Relaxed surfaces of Zr5Sn3C (P63/mcm)

Miller indices refer to the conventional cell with roughly a = 8.4 Å, c = 5.8 Å. A slab's termination, or an adsorbate's site, needn't be the most stable one. Unless it was free, the lattice is the bulk crystal's, which may come from another functional.

A (10-10) slab with Sn6Zr10 beyond the crystal's formula (6 C, 24 Sn and 40 Zr atoms), relaxed in PBEsol:
70
Lattice="8.4066 0 0 0 11.555 0 0 0 28.1622" pbc="T T F"
Sn 5.912 1.447 7.472
Sn 2.539 4.407 7.502
Sn 5.868 7.148 7.502
Sn 2.494 10.108 7.472
Zr 0 0 7.999
Zr 0.015 2.914 8.008
Zr 0 5.778 7.965
Zr 8.392 8.641 8.008
Zr 5.147 4.201 8.798
Zr 3.259 7.354 8.798
Zr 3.299 1.425 8.872
Zr 5.107 10.13 8.872
Sn 0.803 1.448 10.42
Sn 7.559 4.377 10.421
Sn 0.848 7.178 10.421
Sn 7.604 10.107 10.42
C 4.203 0 10.461
Zr 6.051 1.438 10.462
C 4.209 2.968 10.458
Zr 2.285 4.24 10.45
Zr 6.121 7.315 10.45
C 4.198 8.587 10.458
Zr 2.355 10.117 10.462
Zr 3.263 1.436 12.068
Zr 5.177 4.242 12.122
Zr 3.23 7.313 12.122
Zr 5.144 10.119 12.068
Zr 0 0 12.839
Zr 0.003 2.899 12.848
Zr 8.403 8.656 12.848
Zr 0 5.778 12.876
Sn 5.902 1.446 13.377
Sn 2.53 4.352 13.353
Sn 5.876 7.203 13.353
Sn 2.505 10.109 13.377
Sn 1.673 1.425 14.809
Sn 6.708 4.331 14.785
Sn 1.698 7.224 14.785
Sn 6.734 10.13 14.809
Zr 4.203 0 15.286
Zr 4.2 2.878 15.314
Zr 4.203 5.778 15.323
Zr 4.207 8.677 15.314
Zr 7.433 1.535 16.04
Zr 0.973 10.02 16.04
Zr 0.941 4.342 16.094
Zr 7.466 7.213 16.094
Sn 5.051 1.4 17.742
Zr 1.918 1.537 17.712
C 8.401 2.81 17.705
Sn 3.4 4.33 17.743
Zr 6.558 4.34 17.7
C 0 5.778 17.701
Zr 1.848 7.215 17.7
Sn 5.006 7.225 17.743
C 0.005 8.745 17.705
Zr 6.488 10.018 17.712
Sn 3.355 10.155 17.742
Zr 0.904 4.353 19.29
Zr 7.502 7.202 19.29
Zr 7.463 1.577 19.365
Zr 0.944 9.978 19.365
Zr 4.203 0 20.197
Zr 4.189 2.863 20.154
Zr 4.203 5.778 20.163
Zr 4.218 8.692 20.154
Sn 1.664 1.37 20.661
Sn 6.698 4.33 20.69
Sn 1.709 7.225 20.69
Sn 6.742 10.185 20.661

A (10-10) slab (4 C, 12 Sn and 20 Zr atoms), relaxed in PBEsol:
36
Lattice="5.7775 0 0 0 8.4066 0 0 0 28.1622" pbc="T T F"
Sn 1.444 2.504 7.47
Sn 4.333 5.903 7.47
Zr 0 0 7.985
Zr 2.889 0 7.985
Zr 4.333 3.301 8.882
Zr 1.444 5.105 8.882
Sn 4.333 0.793 10.418
Sn 1.444 7.613 10.418
Zr 1.444 2.367 10.456
C 0 4.203 10.46
C 2.889 4.203 10.46
Zr 4.333 6.04 10.456
Zr 4.333 3.262 12.062
Zr 1.444 5.145 12.062
Zr 0 0 12.855
Zr 2.889 0 12.855
Sn 1.444 2.506 13.383
Sn 4.333 5.9 13.383
Sn 4.333 1.697 14.779
Sn 1.444 6.709 14.779
Zr 0 4.203 15.307
Zr 2.889 4.203 15.307
Zr 1.444 0.941 16.1
Zr 4.333 7.465 16.1
C 0 0 17.703
C 2.889 0 17.703
Zr 4.333 1.837 17.706
Sn 1.444 3.41 17.744
Sn 4.333 4.996 17.744
Zr 1.444 6.57 17.706
Zr 1.444 0.902 19.28
Zr 4.333 7.505 19.28
Zr 0 4.203 20.178
Zr 2.889 4.203 20.178
Sn 4.333 1.7 20.692
Sn 1.444 6.707 20.692

A (10-10) slab with Sn6Zr10 beyond the crystal's formula (2 C, 12 Sn and 20 Zr atoms), relaxed in PBEsol:
34
Lattice="5.7775 0 0 0 8.4066 0 0 0 28.1622" pbc="T T F"
Sn 1.492 2.529 7.504
Sn 4.285 5.878 7.504
Zr 0 0 8.048
Zr 2.889 0 7.966
Zr 4.442 3.266 8.803
Zr 1.336 5.14 8.803
Sn 4.268 0.858 10.426
Sn 1.509 7.549 10.426
Zr 1.359 2.266 10.455
C 0 4.203 10.468
Zr 4.419 6.141 10.455
Zr 4.426 3.225 12.135
Zr 1.351 5.181 12.135
Zr 0 0 12.809
Zr 2.889 0 12.901
Sn 1.499 2.532 13.345
Sn 4.279 5.875 13.345
Sn 4.388 1.671 14.817
Sn 1.39 6.735 14.817
Zr 0 4.203 15.262
Zr 2.889 4.203 15.353
Zr 1.538 0.978 16.028
Zr 4.24 7.428 16.028
C 2.889 0 17.694
Zr 4.248 1.938 17.707
Sn 1.379 3.345 17.737
Sn 4.398 5.061 17.737
Zr 1.53 6.469 17.707
Zr 1.553 0.937 19.359
Zr 4.224 7.47 19.359
Zr 2.889 4.203 20.115
Zr 0 4.203 20.196
Sn 4.381 1.675 20.659
Sn 1.397 6.732 20.659

A (10-10) slab with Sn8Zr12 beyond the crystal's formula (2 C, 14 Sn and 22 Zr atoms), relaxed in PBEsol:
38
Lattice="5.7775 0 0 0 8.4066 0 0 0 29.5606" pbc="T T F"
Sn 1.444 3.255 7.326
Sn 4.333 5.151 7.326
Zr 4.333 2.086 7.647
Zr 1.444 6.32 7.647
Zr 1.444 1.023 9.232
Zr 4.333 7.383 9.232
Zr 0 4.203 9.812
Zr 2.889 4.203 9.812
Sn 4.333 1.656 10.42
Sn 1.444 6.75 10.42
Sn 1.444 2.54 11.834
Sn 4.333 5.867 11.834
Zr 0 0 12.362
Zr 2.889 0 12.362
Zr 4.333 3.271 13.185
Zr 1.444 5.136 13.185
Sn 4.333 0.805 14.78
Zr 1.444 2.362 14.78
C 0 4.203 14.78
C 2.889 4.203 14.78
Zr 4.333 6.045 14.78
Sn 1.444 7.602 14.78
Zr 4.333 3.271 16.375
Zr 1.444 5.136 16.375
Zr 0 0 17.198
Zr 2.889 0 17.198
Sn 1.444 2.54 17.726
Sn 4.333 5.867 17.726
Sn 4.333 1.656 19.141
Sn 1.444 6.75 19.141
Zr 0 4.203 19.749
Zr 2.889 4.203 19.749
Zr 1.444 1.023 20.329
Zr 4.333 7.383 20.329
Zr 4.333 2.086 21.913
Zr 1.444 6.32 21.913
Sn 1.444 3.255 22.234
Sn 4.333 5.151 22.234

A (10-10) slab with Sn2 beyond the crystal's formula (8 C, 26 Sn and 40 Zr atoms), relaxed in PBEsol:
74
Lattice="5.7775 0 0 0 16.8132 0 0 0 30.959" pbc="T T F"
Sn 4.333 1.99 7.562
Sn 1.444 2.526 8.809
Sn 4.333 5.901 8.849
Sn 1.444 10.888 8.883
Sn 4.333 14.254 8.878
Zr 2.934 16.799 9.302
Zr 5.733 16.799 9.302
Zr 2.891 8.387 9.401
Zr 5.775 8.387 9.401
Zr 4.333 3.334 10.3
Zr 1.444 5.134 10.303
Zr 4.333 11.684 10.291
Zr 1.444 13.483 10.277
Sn 4.333 0.795 11.781
Zr 1.444 2.365 11.821
Sn 1.444 7.624 11.842
Sn 4.333 9.195 11.835
Sn 1.444 16.021 11.767
C 0.007 4.22 11.863
C 2.882 4.22 11.863
Zr 4.333 6.061 11.859
Zr 1.444 10.767 11.873
C 0.001 12.596 11.869
C 2.888 12.596 11.869
Zr 4.333 14.42 11.871
Zr 4.333 3.265 13.444
Zr 1.444 5.142 13.468
Zr 4.333 11.664 13.475
Zr 1.444 13.559 13.451
Zr 0.001 16.802 14.224
Zr 2.888 16.802 14.224
Zr 2.89 8.417 14.276
Zr 5.777 8.417 14.276
Sn 1.444 2.498 14.752
Sn 4.333 5.903 14.778
Sn 1.444 10.926 14.801
Sn 4.333 14.3 14.793
Sn 4.333 1.683 16.158
Sn 1.444 6.707 16.181
Sn 4.333 10.112 16.207
Sn 1.444 15.123 16.166
Zr 0.001 4.193 16.683
Zr 2.888 4.193 16.683
Zr 2.89 12.621 16.735
Zr 5.777 12.621 16.735
Zr 1.444 0.946 17.484
Zr 4.333 7.468 17.491
Zr 1.444 9.345 17.515
Zr 4.333 15.864 17.508
C 2.89 0.013 19.09
C 5.777 0.013 19.09
Zr 4.333 1.842 19.086
Sn 1.444 3.415 19.124
Sn 4.333 4.986 19.117
Zr 1.444 6.549 19.1
C 2.896 8.39 19.096
C 5.771 8.39 19.096
Zr 4.333 10.245 19.138
Zr 1.444 15.003 19.088
Sn 1.444 11.814 19.178
Sn 4.333 13.402 19.192
Zr 1.444 0.926 20.668
Zr 4.333 7.476 20.656
Zr 1.444 9.276 20.659
Zr 4.333 15.94 20.682
Zr 0.002 4.222 21.558
Zr 2.886 4.222 21.558
Zr 0.045 12.624 21.657
Zr 2.844 12.624 21.657
Sn 4.333 1.722 22.076
Sn 1.444 6.709 22.11
Sn 1.444 15.169 22.081
Sn 4.333 10.084 22.15
Sn 1.444 10.62 23.397

A (10-10) slab with C2Sn2Zr6 beyond the crystal's formula (8 C, 20 Sn and 36 Zr atoms), relaxed in PBEsol:
64
Lattice="5.7775 0 0 0 16.8132 0 0 0 28.1622" pbc="T T F"
Sn 4.333 14.312 7.445
Sn 1.444 2.514 7.49
Zr 2.89 0.005 8.047
Zr 5.776 0.005 8.047
Zr 4.333 3.214 8.936
Zr 1.444 13.621 8.898
Zr 1.444 4.926 9.047
Zr 4.333 11.884 9.003
Sn 1.444 7.569 10.172
Sn 4.333 9.245 10.183
Zr 1.444 10.828 10.423
C 0.014 12.659 10.441
C 2.874 12.659 10.441
Sn 4.333 0.805 10.482
C 2.905 4.16 10.489
C 5.762 4.16 10.489
Zr 4.333 5.988 10.511
Zr 4.333 14.539 10.493
Sn 1.444 16.023 10.483
Zr 1.444 2.288 10.558
Zr 4.333 11.675 12.047
Zr 4.333 3.261 12.113
Zr 1.444 5.156 12.089
Zr 1.444 13.544 12.067
Zr 2.891 8.372 12.678
Zr 5.775 8.372 12.678
Zr 0.003 0.037 12.916
Zr 2.886 0.037 12.916
Sn 1.444 10.877 13.317
Sn 4.333 5.871 13.429
Sn 4.333 14.31 13.371
Sn 1.444 2.574 13.471
Sn 1.444 6.738 14.733
Sn 4.333 10.036 14.691
Sn 4.333 1.732 14.845
Sn 1.444 15.113 14.792
Zr 2.892 12.573 15.247
Zr 5.775 12.573 15.247
Zr 0.002 4.238 15.484
Zr 2.886 4.238 15.484
Zr 1.444 9.349 16.049
Zr 1.444 0.935 16.115
Zr 4.333 7.454 16.073
Zr 4.333 15.879 16.095
Zr 4.333 10.322 17.604
Zr 4.333 1.782 17.739
Zr 1.444 6.622 17.651
C 0.016 8.45 17.673
C 2.873 8.45 17.673
Sn 1.444 11.805 17.68
Sn 4.333 13.4 17.679
Zr 1.444 14.884 17.669
C 2.903 16.764 17.722
C 5.763 16.764 17.722
Sn 1.444 3.365 17.979
Sn 4.333 5.041 17.99
Zr 4.333 7.684 19.115
Zr 1.444 0.726 19.159
Zr 1.444 9.396 19.226
Zr 4.333 15.802 19.264
Zr 0.001 12.605 20.115
Zr 2.887 12.605 20.115
Sn 4.333 10.096 20.673
Sn 1.444 15.111 20.717

A (10-10) slab with Sn18Zr30 beyond the crystal's formula (6 C, 36 Sn and 60 Zr atoms), relaxed in PBEsol:
102
Lattice="8.4066 0 0 0 11.555 0 0 0 35.4425" pbc="T T F"
Sn 5.846 1.432 7.526
Sn 2.561 4.346 7.526
Sn 5.889 7.179 7.494
Sn 2.518 10.154 7.494
Zr 8.396 0.017 7.988
Zr 0 2.889 8.019
Zr 0.011 5.76 7.988
Zr 0 8.666 8.044
Zr 3.178 1.454 8.644
Zr 5.228 4.324 8.644
Zr 3.271 7.328 8.809
Zr 5.135 10.005 8.809
Sn 0.928 1.419 10.421
Zr 6.264 1.459 10.446
Zr 2.143 4.319 10.446
Sn 7.479 4.358 10.421
Sn 0.851 7.177 10.427
Sn 7.555 10.156 10.427
Zr 6.139 7.306 10.459
C 4.203 8.666 10.466
Zr 2.267 10.027 10.459
Zr 3.238 7.301 12.131
Zr 5.169 10.032 12.131
Zr 3.2 1.449 12.204
Zr 5.207 4.329 12.204
Zr 0 2.889 12.839
Zr 0 8.666 12.825
Zr 0.006 0.018 12.862
Zr 8.401 5.76 12.862
Sn 5.868 1.424 13.31
Sn 2.539 4.354 13.31
Sn 5.894 7.203 13.364
Sn 2.513 10.13 13.364
Sn 1.678 1.455 14.809
Sn 6.728 4.322 14.809
Sn 1.683 7.231 14.781
Sn 6.723 10.102 14.781
Zr 4.208 0.005 15.295
Zr 4.203 2.889 15.275
Zr 4.199 5.772 15.295
Zr 4.203 8.666 15.279
Zr 7.472 1.444 16.121
Zr 0.934 4.334 16.121
Zr 7.475 7.22 16.122
Zr 0.931 10.112 16.122
C 0 0 17.721
Zr 1.844 1.444 17.728
Sn 4.999 1.453 17.722
C 0 2.889 17.725
Sn 3.408 4.324 17.722
Zr 6.563 4.334 17.728
C 0 5.778 17.721
Zr 1.844 7.221 17.715
Sn 4.999 7.231 17.72
C 0 8.666 17.718
Sn 3.408 10.102 17.72
Zr 6.563 10.111 17.715
Zr 7.475 1.443 19.321
Zr 0.931 4.335 19.321
Zr 7.472 7.221 19.322
Zr 0.934 10.111 19.322
Zr 4.208 5.783 20.147
Zr 4.199 11.55 20.147
Zr 4.203 2.889 20.164
Zr 4.203 8.666 20.167
Sn 1.678 7.233 20.633
Sn 6.728 10.1 20.633
Sn 1.683 1.453 20.661
Sn 6.723 4.324 20.661
Sn 5.894 1.425 22.079
Sn 2.513 4.352 22.079
Sn 5.868 7.201 22.133
Sn 2.539 10.131 22.133
Zr 0 2.889 22.617
Zr 0.006 5.795 22.58
Zr 0 8.666 22.604
Zr 8.401 11.537 22.58
Zr 3.2 7.226 23.239
Zr 5.207 10.106 23.239
Zr 3.238 1.523 23.312
Zr 5.169 4.255 23.312
Sn 0.851 1.399 25.015
Zr 6.139 1.528 24.984
C 4.203 2.889 24.977
Zr 2.267 4.249 24.984
Sn 7.555 4.378 25.015
Sn 0.928 7.197 25.021
Zr 6.264 7.236 24.997
Zr 2.143 10.096 24.997
Sn 7.479 10.136 25.021
Zr 3.271 1.55 26.633
Zr 5.135 4.228 26.633
Zr 3.178 7.231 26.799
Zr 5.228 10.101 26.799
Zr 0 2.889 27.399
Zr 0 8.666 27.424
Zr 8.396 5.795 27.455
Zr 0.011 11.538 27.455
Sn 5.889 1.401 27.949
Sn 2.518 4.377 27.949
Sn 5.846 7.209 27.916
Sn 2.561 10.123 27.916
